Relaxed surfaces of Al2NiPt (Fm-3m)

Miller indices refer to the conventional cell with roughly a = 5.9 Å. A slab's termination, or an adsorbate's site, needn't be the most stable one. Unless it was free, the lattice is the bulk crystal's, which may come from another functional.

A (110) slab with C added as an adsorbate (Al16CNi8Pt8), relaxed in RPBE with the first 16 atoms held:
33
Lattice="4.272 6.0415 0 -4.272 6.0415 0 0 0 20.628" pbc="T T F"
Al -2.136 4.542 5.805
Al 2.136 4.542 5.805
Al -2.136 7.541 5.805
Al 2.136 7.541 5.805
Pt 0 3.021 5.921
Pt 0 9.062 5.921
Ni 0 0 6.012
Ni 0 6.042 6.012
Al 0 1.525 7.957
Al 0 4.516 7.957
Al 0 7.567 7.957
Al 0 10.558 7.957
Ni -2.136 3.021 8.087
Ni 2.136 3.021 8.087
Pt -2.136 6.042 8.054
Pt 2.136 6.042 8.054
Ni -0.013 6.011 10.047
Ni 0.013 12.053 10.047
Pt -0.023 3.045 10.082
Al 2.136 4.536 10.128
Al 2.136 7.502 10.138
Al -2.136 7.584 10.144
Pt 0.023 9.086 10.082
Al -2.136 4.571 10.286
Ni 2.136 3.135 12.151
Pt 2.136 5.956 12.213
Al -0.031 1.528 12.314
Al 0.031 7.569 12.314
Ni 2.136 8.736 12.269
Al -0.052 4.497 12.375
Pt -2.136 6.433 12.368
Al 0.052 10.539 12.375
C -2.136 4.455 12.742

A (110) slab with C added as an adsorbate (Al16CNi8Pt8), relaxed in RPBE with the first 16 atoms held:
33
Lattice="4.272 6.0415 0 -4.272 6.0415 0 0 0 20.628" pbc="T T F"
Al -2.136 4.542 5.805
Al 2.136 4.542 5.805
Al -2.136 7.541 5.805
Al 2.136 7.541 5.805
Pt 0 3.021 5.921
Pt 0 9.062 5.921
Ni 0 0 6.012
Ni 0 6.042 6.012
Al 0 1.525 7.957
Al 0 4.516 7.957
Al 0 7.567 7.957
Al 0 10.558 7.957
Ni -2.136 3.021 8.087
Ni 2.136 3.021 8.087
Pt -2.136 6.042 8.054
Pt 2.136 6.042 8.054
Pt 0 3.021 10.097
Ni 0 6.085 10.073
Al -2.147 7.551 10.15
Al 2.147 7.551 10.15
Pt 0 9.062 10.073
Ni 0 12.04 10.074
Al -2.125 4.532 10.15
Al 2.125 4.532 10.15
Ni -1.975 3.021 12.141
Ni 1.975 3.021 12.141
Pt -2.136 6.041 12.158
Pt 2.136 6.041 12.158
Al 0 7.649 12.316
Al 0 10.475 12.317
Al 0 1.129 12.564
C 0 3.021 12.573
Al 0 4.913 12.57

A (110) slab with O added as an adsorbate (Al16Ni8OPt8), relaxed in RPBE with the first 16 atoms held:
33
Lattice="4.272 6.0415 0 -4.272 6.0415 0 0 0 20.628" pbc="T T F"
Al -2.136 4.542 5.805
Al 2.136 4.542 5.805
Al -2.136 7.541 5.805
Al 2.136 7.541 5.805
Pt 0 3.021 5.921
Pt 0 9.062 5.921
Ni 0 0 6.012
Ni 0 6.042 6.012
Al 0 1.525 7.957
Al 0 4.516 7.957
Al 0 7.567 7.957
Al 0 10.558 7.957
Ni -2.136 3.021 8.087
Ni 2.136 3.021 8.087
Pt -2.136 6.042 8.054
Pt 2.136 6.042 8.054
Pt 0.02 3.021 10.086
Al -2.122 4.526 10.133
Ni 0.049 5.988 10.058
Ni -4.223 6.095 10.057
Al 2.15 7.557 10.133
Pt -0.019 9.062 10.079
Al 2.167 4.547 10.196
Al -2.105 7.536 10.196
Ni 2.094 9.062 12.061
Pt -2.021 5.956 12.182
Pt 2.251 6.126 12.182
Ni -1.884 9.063 12.187
Al 0.094 7.516 12.338
Al 0.095 10.608 12.339
Al 0.115 1.542 12.418
Al 0.114 4.499 12.419
O 0.656 3.02 13.332

A (110) slab with O added as an adsorbate (Al16Ni8OPt8), relaxed in RPBE with the first 16 atoms held:
33
Lattice="4.272 6.0415 0 -4.272 6.0415 0 0 0 20.628" pbc="T T F"
Al -2.136 4.542 5.805
Al 2.136 4.542 5.805
Al -2.136 7.541 5.805
Al 2.136 7.541 5.805
Pt 0 3.021 5.921
Pt 0 9.062 5.921
Ni 0 0 6.012
Ni 0 6.042 6.012
Al 0 1.525 7.957
Al 0 4.516 7.957
Al 0 7.567 7.957
Al 0 10.558 7.957
Ni -2.136 3.021 8.087
Ni 2.136 3.021 8.087
Pt -2.136 6.042 8.054
Pt 2.136 6.042 8.054
Ni 0 0.041 10.049
Ni 0 6 10.049
Pt 0 3.021 10.098
Pt 0 9.062 10.051
Al -2.14 4.536 10.165
Al 2.14 4.536 10.165
Al -2.132 7.547 10.165
Al 2.132 7.547 10.165
Ni -1.995 9.062 12.111
Ni 1.995 9.062 12.111
Pt -2.136 6.042 12.188
Pt 2.136 6.042 12.188
Al 0 7.537 12.341
Al 0 10.588 12.341
Al 0 1.515 12.439
Al 0 4.527 12.439
O 0 3.021 13.406
